Relaxed surfaces of W3Ta2Si10 (C2/m)

Miller indices refer to the conventional cell with roughly a = 4.6 Å, b = 22.4 Å, c = 4.6 Å, beta = 119.9°. A slab's termination, or an adsorbate's site, needn't be the most stable one. Unless it was free, the lattice is the bulk crystal's, which may come from another functional.

A (010) slab (10 Si, 2 Ta and 3 W atoms), relaxed in r2SCAN with the first 3 atoms held:
15
Lattice="4.5988 0 0 2.2826 3.9968 0 0 0 23.8985" pbc="T T F"
Ta 2.299 0 11.893
Si 4.544 1.391 11.954
Si 2.338 2.606 11.954
Si 1.127 0.622 7.39
Si 5.755 3.374 7.39
W 3.441 1.998 7.681
Ta 0 0 9.737
Si 2.211 1.367 9.688
Si 4.67 2.63 9.688
W 1.141 1.998 14.138
Si 3.442 0.654 14.217
Si 3.44 3.343 14.217
W 2.299 0 16.327
Si 4.652 1.369 16.484
Si 2.229 2.627 16.484

A (11-2) slab (50 Si, 10 Ta and 15 W atoms), relaxed in r2SCAN:
75
Lattice="7.958 0 0 -1.9884 11.3154 0 0 0 25.1576" pbc="T T F"
Si 0.603 7.102 7.267
Si 3.433 7.078 7.333
Ta 5.984 6.887 7.453
Si 4.654 9.173 7.837
Si -0.664 9.136 7.86
W 1.994 9.073 7.98
Si 2.708 0.029 8.056
Si 5.272 0.031 8.059
Si 2.646 4.358 8.132
W 0.013 0.005 8.236
Si 5.389 4.416 8.22
Si 1.305 2.234 8.285
Si 6.671 2.226 8.257
Ta 0.026 4.628 8.344
W 3.974 2.267 8.445
Ta 1.992 6.495 9.622
Si 4.639 6.613 9.588
Si -0.677 6.624 9.814
Si 0.666 8.829 10.073
Si 3.311 8.816 10.084
W 5.955 8.807 10.123
Si -0.67 11.086 10.327
Si 4.645 11.09 10.321
W 1.981 11.084 10.375
Si 2.641 2.018 10.538
Si 6.612 4.281 10.523
W -0.015 2.05 10.585
Si 5.305 2.029 10.551
Ta 3.974 4.325 10.645
Si 1.332 4.241 10.779
Si 0.645 6.372 11.976
Ta 5.969 6.285 12.093
Si 3.335 6.336 12.203
W 1.985 8.547 12.339
Si 4.633 8.58 12.329
Si -0.664 8.575 12.358
Si 0.661 10.841 12.578
Si 3.311 10.847 12.58
W 5.965 10.844 12.579
Si 1.328 1.792 12.828
W 3.976 1.826 12.818
Si 6.625 1.797 12.8
Si 2.625 4.037 12.955
Ta -0.008 4.088 13.065
Si 5.316 4.001 13.182
Si 4.629 6.131 14.378
Ta 1.987 6.048 14.512
Si -0.652 6.092 14.634
Si 0.656 8.344 14.607
W 5.976 8.323 14.572
Si 3.32 8.355 14.62
Si -0.672 10.598 14.837
W 1.991 10.604 14.783
Si 4.642 10.602 14.831
W 0.006 1.566 15.035
Si 5.295 1.544 15.084
Si 2.65 1.557 15.074
Si 6.638 3.748 15.343
Ta 3.968 3.878 15.536
Si 1.322 3.76 15.57
W 1.986 8.105 16.713
Ta 5.935 5.744 16.814
Si 0.572 5.956 16.938
Si -0.71 8.147 16.9
Si 4.656 8.138 16.873
W 5.948 10.367 16.922
Si 3.315 6.014 17.025
Si 0.689 10.341 17.099
Si 3.253 10.344 17.102
W 3.967 1.3 17.177
Si 1.306 1.199 17.32
Si 6.624 1.236 17.298
Ta -0.024 3.485 17.705
Si 2.527 3.295 17.824
Si 5.358 3.27 17.891

A (041) slab (40 Si, 8 Ta and 12 W atoms), relaxed in r2SCAN:
60
Lattice="4.5988 0 0 2.2659 13.8059 0 0 0 28.2565" pbc="T T F"
Si 2.255 13.014 7.414
Si 3.385 10.612 7.931
Si 4.627 7.68 8.352
Ta 4.562 13.062 8.526
Si 1.171 4.739 8.643
Si 2.302 1.927 8.717
W 5.702 9.976 9.046
W 2.294 6.939 9.402
Ta 4.594 0.971 9.695
W 3.463 3.945 9.693
Si 2.29 12.158 9.676
Si 3.4 9.157 10.029
Si 4.565 6.161 10.369
Si 1.135 3.159 10.626
Si 4.465 11.459 10.627
Si 2.333 0.214 10.939
Si 5.702 8.395 11.101
Si 2.275 5.395 11.436
Si 3.44 2.41 11.7
Ta 2.244 10.699 11.866
Si 6.783 13.322 11.925
W 3.404 7.665 12.264
W 4.569 4.631 12.558
W 1.139 1.611 12.789
Si 4.618 9.805 12.996
Ta 4.553 12.409 13.056
Si 5.709 6.847 13.308
Si 2.265 3.854 13.596
Si 3.444 0.855 13.882
Si 2.186 9.104 13.979
Si 2.329 11.644 14.277
Si 3.404 6.087 14.374
Si 4.583 3.088 14.661
Si 1.139 0.095 14.949
Ta 4.561 8.339 15.2
Si 4.496 10.944 15.261
W 1.11 5.331 15.467
W 2.278 2.312 15.698
W 5.71 13.083 15.993
Si 2.331 7.426 16.331
Ta 2.271 10.05 16.391
Si 3.408 4.532 16.557
Si 4.573 1.548 16.82
Si 3.411 12.353 17.155
Si 4.515 6.729 17.317
Si 1.114 3.783 17.631
Si 4.649 9.289 17.629
Si 2.283 0.782 17.887
Si 5.714 11.592 18.227
W 3.385 2.998 18.564
Ta 2.254 5.971 18.561
Si 2.225 8.59 18.581
W 4.554 0.003 18.855
W 3.412 10.772 19.21
Si 4.546 5.015 19.54
Si 1.078 2.203 19.613
Ta 4.552 7.687 19.73
Si 4.486 13.068 19.904
Si 5.729 10.136 20.326
Si 2.26 7.734 20.842

A (15-1) slab (40 Si, 8 Ta and 12 W atoms), relaxed in r2SCAN:
60
Lattice="4.6027 0 0 -1.0992 15.0459 0 0 0 25.8617" pbc="T T F"
Si -0.034 7.031 7.469
Si 3.494 10.146 7.496
Si 3.395 3.788 7.622
Si 2.207 0.842 7.689
Si -0.043 12.966 7.661
Ta 1.192 9.14 8.316
Ta 2.303 6.099 8.389
W 1.111 3.03 8.618
W 2.284 12.099 8.605
W 4.55 0.004 8.654
Si 0.008 5.24 9.166
Si 3.479 8.303 9.199
Si 0.026 11.201 9.435
Si 3.452 2.128 9.471
Si 1.184 14.178 9.525
Si 1.136 7.26 10.379
Si 2.325 10.301 10.399
Si 1.138 1.235 10.517
Si 2.304 4.193 10.474
Si 3.48 13.298 10.514
Ta 3.454 6.346 11.286
W 0.015 9.373 11.361
Ta 0.015 3.416 11.494
W 1.181 12.405 11.52
W 3.449 0.389 11.57
Si 1.165 5.581 12.291
Si 2.316 8.504 12.339
Si 2.319 2.53 12.384
Si 3.483 11.522 12.459
Si 0.052 14.534 12.517
Si -0.011 7.609 13.345
Si 1.161 10.62 13.403
Si 3.424 4.566 13.478
Si 2.328 13.639 13.522
Si -0.025 1.516 13.57
W 2.294 6.707 14.291
W 3.463 9.737 14.341
Ta 1.126 3.68 14.368
W 0.026 12.769 14.5
Ta 2.289 0.751 14.575
Si 0.002 5.861 15.344
Si 1.164 8.845 15.348
Si 3.439 2.904 15.388
Si 2.318 11.842 15.462
Si 3.507 14.882 15.482
Si 3.46 7.964 16.337
Si 2.291 4.969 16.391
Si 0.015 10.941 16.427
Si 1.132 1.856 16.695
Si 1.165 13.839 16.663
W 0.03 4.066 17.243
W 1.193 7.092 17.208
W 2.36 10.043 17.257
Ta 3.441 0.997 17.473
Ta 3.452 13.002 17.545
Si 2.348 3.308 18.239
Si 3.536 6.254 18.173
Si 0.085 9.177 18.201
Si 1.174 0.065 18.393
Si 1.15 11.996 18.365

A (151) slab (50 Si, 10 Ta and 15 W atoms), relaxed in r2SCAN:
75
Lattice="7.987 0 0 1.9671 12.6414 0 0 0 23.1499" pbc="T T F"
Si 5.269 5.781 7.172
Si 2.757 6.071 7.167
Si 4.485 8.839 7.306
Si 7.168 8.753 7.28
Ta 7.984 6.185 7.44
Ta 1.836 8.663 7.383
Si 6.59 1.063 7.503
Si 4.611 3.469 7.514
Si 2.57 11.241 7.48
Si 1.467 1.062 7.631
Si 7.499 3.453 7.569
Si 5.41 11.199 7.553
W 7.961 11.158 7.649
W 4.002 1.034 7.721
W 2.043 3.623 7.716
Ta 5.917 7.502 9.303
Si 3.213 7.613 9.296
Si 6.712 5.027 9.447
Si 1.204 5.097 9.483
Ta 3.968 5.125 9.518
Si 8.7 7.591 9.453
W 3.963 10.124 9.494
Si 6.649 10.092 9.501
Si 9.293 10.116 9.5
W 0.019 0.033 9.562
Si 2.687 0.012 9.596
Si 5.335 0.003 9.587
Si 3.338 2.527 9.627
Si 0.708 2.555 9.613
W 6.015 2.578 9.638
Ta 2 6.47 11.501
Si 4.738 6.541 11.55
Si 7.2 6.549 11.471
Si 2.664 9.042 11.505
W 7.963 9.018 11.484
Si 5.294 9.052 11.469
Si 7.314 1.504 11.644
Si 5.239 4.006 11.6
Ta 7.977 4.077 11.649
Si 3.311 11.604 11.555
W 5.972 11.594 11.575
Si 8.634 11.584 11.595
W 2.015 1.528 11.666
Si 4.684 1.495 11.681
Si 2.777 3.997 11.679
Si 1.282 7.992 13.537
W 3.963 7.969 13.512
Si 6.639 8.02 13.523
Si 0.685 0.431 13.649
Si 3.328 0.455 13.648
Ta 6.01 5.422 13.632
W 1.972 10.514 13.588
Si 4.643 10.543 13.563
Si 7.29 10.535 13.554
W 6.015 0.422 13.655
Si 1.277 2.955 13.697
Si 8.773 5.449 13.667
Si 3.266 5.519 13.703
Ta 4.061 3.045 13.847
Si 6.765 2.934 13.854
W 7.935 6.923 15.434
W 5.976 9.513 15.429
Si 8.511 9.485 15.519
W 3.983 12.031 15.501
Si 2.479 7.093 15.581
Si 5.366 7.078 15.636
Si 3.388 9.483 15.647
Si 6.535 11.989 15.597
Ta 1.994 4.362 15.71
Si 9.375 11.947 15.67
Si 5.493 1.708 15.844
Ta 8.142 1.884 15.767
Si 2.81 1.793 15.87
Si 7.221 4.476 15.982
Si 4.709 4.766 15.978

A (24-1) slab (50 Si, 10 Ta and 15 W atoms), relaxed in r2SCAN:
75
Lattice="7.9936 0 0 -3.9775 12.1596 0 0 0 24.363" pbc="T T F"
Si -1.367 6.731 7.448
Si 1.369 6.772 7.368
Ta 4.024 6.717 7.522
Si -0.556 4.242 7.704
Si 4.535 4.126 7.807
Si 5.443 1.731 7.914
W 2.003 4.333 7.905
Si 2.556 1.77 8.034
W 0.014 1.782 8.138
Si -0.519 11.498 8.101
Si -2.599 8.805 8.15
Si 2.647 8.872 8.161
Si -3.458 11.476 8.195
Ta 0.035 8.827 8.278
W 2.031 11.405 8.28
Si 5.423 5.905 9.501
Ta 0.034 5.973 9.636
Si 2.652 5.878 9.706
Si 0.669 3.41 9.921
Si 3.345 3.405 9.89
W 5.997 3.444 9.903
Si 1.323 0.893 10.094
W 3.979 0.896 10.095
Si 6.665 0.879 10.085
W -1.992 10.475 10.108
Si 0.683 10.516 10.215
Si 3.327 10.505 10.221
Si 1.427 8.058 10.308
Ta 4.028 7.939 10.369
Si -1.367 7.996 10.444
Si 1.402 5.05 11.729
Si -1.386 4.989 11.85
Ta 4.008 5.093 11.829
Si -0.65 2.532 12.043
Si 4.66 2.534 12.031
W 2.012 2.568 12.045
W 0 0 12.182
Si 2.663 0.007 12.155
Si 1.353 12.152 12.208
Si -0.644 9.625 12.332
W 2.004 9.592 12.318
Si 4.667 9.628 12.32
Ta 0.008 7.066 12.534
Si 5.403 7.171 12.513
Si 2.614 7.109 12.634
Si 5.383 4.163 13.919
Ta -0.012 4.221 13.994
Si 3.333 1.644 14.148
Si 0.689 1.654 14.142
Si 2.589 4.101 14.055
W 6.008 1.685 14.255
Si -2.649 11.281 14.278
W 0.037 11.264 14.268
Si 2.693 11.266 14.269
Si 3.348 8.75 14.442
W -1.981 8.716 14.46
Si 0.671 8.755 14.473
Ta 3.982 6.186 14.727
Si 1.364 6.281 14.657
Si -1.407 6.255 14.862
W 1.985 0.755 16.083
Ta 3.981 3.332 16.085
Si 7.474 0.684 16.168
Si 1.369 3.288 16.202
Si 6.615 3.355 16.213
W 4.002 10.377 16.225
Si 4.535 0.662 16.262
Si 1.461 10.39 16.329
Si -1.427 10.428 16.449
W 2.013 7.826 16.458
Si -0.519 8.033 16.556
Si 4.573 7.917 16.659
Ta -0.008 5.443 16.841
Si 5.383 5.428 16.915
Si 2.647 5.387 16.995

A (17-1) slab (50 Si, 10 Ta and 15 W atoms), relaxed in r2SCAN with the first 31 atoms held:
75
Lattice="4.6027 0 0 1.2228 17.9461 0 0 0 28.5887" pbc="T T F"
Ta 2.363 6.473 11.743
Si 2.376 13.481 11.949
Si 1.221 2.553 12.067
W 3.524 9.466 12.276
Si 3.54 16.446 12.46
Si 4.684 5.531 12.581
W 4.685 12.441 12.786
Si 3.464 1.405 12.992
Si 1.228 8.435 13.113
W 1.243 15.416 13.297
Si 2.323 4.382 13.506
Si 2.392 11.401 13.624
Ta 1.182 0.462 13.83
Si 3.499 7.394 13.952
Si 3.55 14.378 14.125
Ta 4.644 3.363 14.248
Si 4.656 10.371 14.453
Si 4.725 17.389 14.572
W 1.202 6.356 14.781
Si 1.218 13.336 14.964
Si 2.362 2.421 15.085
W 2.363 9.331 15.291
Si 2.365 16.241 15.497
Si 3.508 5.325 15.618
W 3.524 12.306 15.802
Si 4.604 1.272 16.01
Si 4.673 8.29 16.129
Ta 4.685 15.298 16.334
Si 1.177 4.283 16.457
Si 1.228 11.268 16.63
Ta 2.322 0.253 16.753
Si 2.284 4.539 7.668
Si 3.423 7.799 8.021
W 4.562 3.796 8.547
Si 2.395 10.802 8.525
Ta 1.167 6.733 8.793
Si 3.45 13.589 9.095
Si 2.33 2.624 9.16
Ta 4.694 9.698 9.202
Si 3.464 5.789 9.448
Si 4.63 16.484 9.599
W 1.181 12.587 9.898
Si 4.616 1.629 9.964
Si 2.377 8.74 9.969
W 2.358 15.543 10.389
Si 1.22 4.537 10.513
Si 3.528 11.569 10.587
W 2.359 0.618 10.852
Si 4.647 7.524 10.974
Si 4.689 14.508 11.116
Ta 3.516 3.596 11.341
Si 1.229 10.526 11.425
Si 1.284 17.514 11.542
Si 2.335 7.221 17.023
Si 2.402 14.252 17.107
W 3.495 3.233 17.199
Si 3.514 10.222 17.476
Si 1.246 17.252 17.588
W 4.637 6.208 17.744
Si 1.193 2.245 18.095
Si 4.662 13.038 18.111
W 1.257 9.178 18.181
Si 2.408 5.168 18.626
Si 3.554 16.041 18.653
Ta 2.345 12.08 18.873
Si 3.518 1.219 18.963
Si 3.581 8.246 18.968
Ta 1.258 15.056 19.285
Si 4.667 4.214 19.392
W 1.229 0.171 19.599
Si 4.656 10.991 19.555
Si 3.599 14.002 20.04
W 2.443 3.107 20.108
Si 4.767 17.185 20.448
Si 4.744 2.315 20.945
